Relaxed structures from a DFT study of these cases:
- Rh in place of one Al atom in the top plane of the Al-terminated θ-CuAl2(001) surface
- Rh in place of one Al atom 2.3 Å below the Al-terminated θ-CuAl2(001) surface
- Rh in place of one Al atom 4.7 Å below the Al-terminated θ-CuAl2(001) surface

They can include metastable forms, forms that only their symmetry keeps from distorting, and reference structures, such as a clean host or a free molecule. Many lattices were held, and may come from another functional. Learned potentials proposed many of the starting structures, and made any amorphous part.

A slab (47 Al, 20 Cu and 1 Rh atoms), relaxed in rev-vdW-DF2 with the first 24 atoms held:
68
Lattice="8.5418 0 0 0 8.5418 0 0 0 25.7" pbc="T T F"
Al 2.135 0.783 5.5
Al 5.054 2.135 5.5
Al 7.758 2.135 5.5
Al 2.135 3.488 5.5
Al 6.406 5.054 5.5
Al 0.783 6.406 5.5
Al 3.488 6.406 5.5
Al 6.406 7.758 5.5
Cu 0 0 6.717
Cu 4.271 0 6.717
Cu 0 4.271 6.717
Cu 4.271 4.271 6.717
Al 6.406 0.783 7.934
Al 0.783 2.135 7.934
Al 3.488 2.135 7.934
Al 6.406 3.488 7.934
Al 2.135 5.054 7.934
Al 5.054 6.406 7.934
Al 7.758 6.406 7.934
Al 2.135 7.758 7.934
Cu 0 0 9.15
Cu 4.271 0 9.15
Cu 0 4.271 9.15
Cu 4.271 4.271 9.15
Al 6.403 5.056 10.341
Al 0.785 6.412 10.348
Al 2.138 0.781 10.362
Al 5.041 2.135 10.365
Al 7.769 2.137 10.351
Al 2.136 3.493 10.352
Al 3.51 6.411 10.37
Al 6.405 7.777 10.355
Cu 0.001 4.286 11.546
Cu 0.006 0.002 11.561
Cu 4.276 0.011 11.576
Cu 4.275 4.269 11.563
Al 0.787 2.146 12.741
Al 6.411 3.467 12.732
Al 2.161 5.076 12.736
Al 6.41 0.787 12.775
Al 3.509 2.141 12.782
Al 5.013 6.423 12.81
Al 7.728 6.427 12.756
Al 2.163 7.772 12.767
Cu 0.043 4.303 13.942
Cu 0.027 0.012 13.98
Cu 4.288 0.028 14.031
Cu 4.274 4.274 13.994
Al 6.431 5.042 14.988
Al 2.166 0.811 15.132
Al 7.763 2.186 15.132
Al 2.158 3.499 15.125
Al 0.969 6.448 15.077
Al 6.441 7.831 15.141
Al 5.052 2.158 15.222
Al 3.806 6.431 15.438
Cu 0.032 4.365 16.382
Cu 0.029 0.059 16.452
Cu 4.253 4.208 16.53
Cu 4.355 0.064 16.604
Rh 5.971 6.279 16.999
Al 2.169 5.106 17.448
Al 6.467 1.015 17.489
Al 3.233 2.131 17.471
Al 2.185 7.784 17.464
Al 0.556 2.239 17.582
Al 6.461 3.784 17.59
Al 8.287 6.469 17.735

A slab (47 Al, 20 Cu and 1 Rh atoms), relaxed in rev-vdW-DF2 with the first 24 atoms held:
68
Lattice="8.5418 0 0 0 8.5418 0 0 0 25.7" pbc="T T F"
Al 2.135 0.783 5.5
Al 5.054 2.135 5.5
Al 7.758 2.135 5.5
Al 2.135 3.488 5.5
Al 6.406 5.054 5.5
Al 0.783 6.406 5.5
Al 3.488 6.406 5.5
Al 6.406 7.758 5.5
Cu 0 0 6.717
Cu 4.271 0 6.717
Cu 0 4.271 6.717
Cu 4.271 4.271 6.717
Al 6.406 0.783 7.934
Al 0.783 2.135 7.934
Al 3.488 2.135 7.934
Al 6.406 3.488 7.934
Al 2.135 5.054 7.934
Al 5.054 6.406 7.934
Al 7.758 6.406 7.934
Al 2.135 7.758 7.934
Cu 0 0 9.15
Cu 4.271 0 9.15
Cu 0 4.271 9.15
Cu 4.271 4.271 9.15
Al 7.767 2.136 10.346
Al 2.149 0.777 10.372
Al 5.047 2.135 10.373
Al 2.148 3.497 10.373
Al 6.416 5.049 10.36
Al 0.759 6.406 10.362
Al 3.477 6.406 10.378
Al 6.417 7.761 10.36
Cu 0.014 0.006 11.543
Cu 0.014 4.267 11.544
Cu 4.283 4.295 11.565
Cu 4.285 8.517 11.565
Al 6.441 0.781 12.732
Al 0.849 2.136 12.716
Al 6.442 3.491 12.732
Al 3.548 2.133 12.773
Al 2.144 5.057 12.806
Al 5.166 6.405 12.767
Al 2.143 7.755 12.799
Al 7.926 6.406 12.893
Cu 0.035 0.102 13.947
Cu 0.041 4.172 13.949
Cu 4.358 0.003 13.979
Cu 4.356 4.263 13.977
Rh 1.127 6.415 14.905
Al 7.781 2.136 15.146
Al 2.213 3.543 15.149
Al 6.511 5.049 15.107
Al 6.511 7.755 15.11
Al 2.211 0.702 15.151
Al 5.091 2.134 15.155
Al 3.567 6.403 15.17
Cu 0.076 0.08 16.398
Cu 0.082 4.185 16.396
Cu 4.342 4.305 16.48
Cu 4.345 8.499 16.483
Al 8.055 6.401 17.15
Al 6.472 0.82 17.419
Al 0.998 2.13 17.403
Al 6.475 3.463 17.424
Al 2.136 5.107 17.413
Al 5.391 6.401 17.375
Al 2.134 7.705 17.421
Al 3.61 2.13 17.504

A slab (47 Al, 20 Cu and 1 Rh atoms), relaxed in rev-vdW-DF2 with the first 24 atoms held:
68
Lattice="8.5418 0 0 0 8.5418 0 0 0 25.7" pbc="T T F"
Al 2.135 0.783 5.5
Al 5.054 2.135 5.5
Al 7.758 2.135 5.5
Al 2.135 3.488 5.5
Al 6.406 5.054 5.5
Al 0.783 6.406 5.5
Al 3.488 6.406 5.5
Al 6.406 7.758 5.5
Cu 0 0 6.717
Cu 4.271 0 6.717
Cu 0 4.271 6.717
Cu 4.271 4.271 6.717
Al 6.406 0.783 7.934
Al 0.783 2.135 7.934
Al 3.488 2.135 7.934
Al 6.406 3.488 7.934
Al 2.135 5.054 7.934
Al 5.054 6.406 7.934
Al 7.758 6.406 7.934
Al 2.135 7.758 7.934
Cu 0 0 9.15
Cu 4.271 0 9.15
Cu 0 4.271 9.15
Cu 4.271 4.271 9.15
Al 2.108 0.78 10.345
Al 7.708 2.135 10.321
Al 2.108 3.491 10.346
Al 3.373 6.406 10.347
Al 5.011 2.136 10.366
Al 6.417 5.062 10.391
Al 6.417 7.75 10.39
Al 0.602 6.406 10.526
Cu 8.513 0.086 11.543
Cu 8.513 4.185 11.543
Cu 4.211 4.272 11.54
Cu 4.211 8.54 11.54
Al 6.366 0.718 12.744
Al 0.758 2.136 12.742
Al 3.455 2.135 12.728
Al 6.367 3.55 12.745
Al 2.057 5.046 12.728
Al 4.982 6.406 12.735
Rh 7.434 6.407 12.663
Al 2.057 7.766 12.726
Cu 8.497 0.06 13.948
Cu 8.497 4.211 13.95
Cu 4.201 4.271 13.96
Cu 4.201 8.54 13.959
Al 0.612 6.406 14.94
Al 2.077 0.79 15.123
Al 4.988 2.135 15.12
Al 7.662 2.135 15.121
Al 2.077 3.48 15.125
Al 6.389 5.087 15.064
Al 3.356 6.405 15.103
Al 6.39 7.723 15.061
Cu 8.473 0.021 16.417
Cu 8.473 4.248 16.419
Cu 4.204 4.303 16.418
Cu 4.203 8.508 16.417
Al 6.326 0.812 17.394
Al 0.797 2.134 17.396
Al 3.431 2.134 17.418
Al 6.326 3.451 17.395
Al 2.045 5.101 17.388
Al 5.134 6.406 17.363
Al 7.76 6.406 17.404
Al 2.044 7.708 17.385
